Relaxed point defects in Sr3Pd4H12 (P-6m2)

Each is one defect in a periodic cell, named by the atoms that it adds and removes. Nearby atoms may have rearranged, and its site needn't be the most stable one. Unless it was free, the lattice is the bulk crystal's, which may come from another functional.

One interstitial He atom (H36HePd12Sr9), relaxed in r2SCAN with the lattice free:
58
Lattice="-0.0004 -9.2103 0 7.9766 -4.6048 0 0 0 9.264" pbc="T T T"
Pd 7.938 -10.757 1.333
Pd 5.297 -6.151 1.334
Pd 2.628 -1.561 1.333
Sr 5.286 -9.226 2.089
Sr 2.629 -4.624 2.089
Sr 7.949 -4.62 2.089
H 2.629 -9.267 2.347
H 1.265 -6.904 2.347
H 6.647 -11.509 2.353
H 7.944 -9.263 2.353
H 3.995 -6.903 2.351
H 6.587 -6.903 2.353
H 5.291 -4.658 2.353
H 1.332 -2.303 2.353
H 3.925 -2.303 2.353
Pd 2.629 -7.692 3.289
Pd 7.946 -7.692 3.288
Pd 5.288 -3.086 3.288
H 5.286 -10.924 4.628
Sr 7.946 -10.762 4.628
H 1.438 -8.379 4.628
H 3.818 -8.379 4.628
H 6.756 -8.378 4.628
H 2.628 -6.319 4.628
H 7.947 -6.318 4.628
Sr 5.288 -6.156 4.628
H 1.159 -3.774 4.628
H 4.098 -3.774 4.628
H 6.478 -3.773 4.628
Sr 2.629 -1.552 4.628
Pd 2.629 -7.692 5.967
Pd 7.946 -7.692 5.969
Pd 5.288 -3.086 5.969
H 6.647 -11.509 6.903
H 2.629 -9.267 6.91
H 7.944 -9.263 6.904
H 1.265 -6.904 6.91
H 3.995 -6.903 6.906
H 6.587 -6.903 6.904
H 5.291 -4.658 6.904
H 1.332 -2.303 6.903
H 3.925 -2.303 6.904
Sr 5.286 -9.226 7.168
Sr 2.629 -4.624 7.168
Sr 7.949 -4.62 7.168
Pd 7.938 -10.757 7.923
Pd 5.297 -6.151 7.923
Pd 2.628 -1.561 7.923
H 7.931 -11.99 9.26
H 3.698 -10.161 9.26
H 6.872 -10.142 9.26
He 2.623 -7.695 9.26
H 5.306 -7.383 9.26
H 1.024 -5.531 9.26
H 4.234 -5.528 9.26
H 6.363 -5.536 9.26
H 2.628 -2.792 9.26
H 1.557 -0.951 9.26
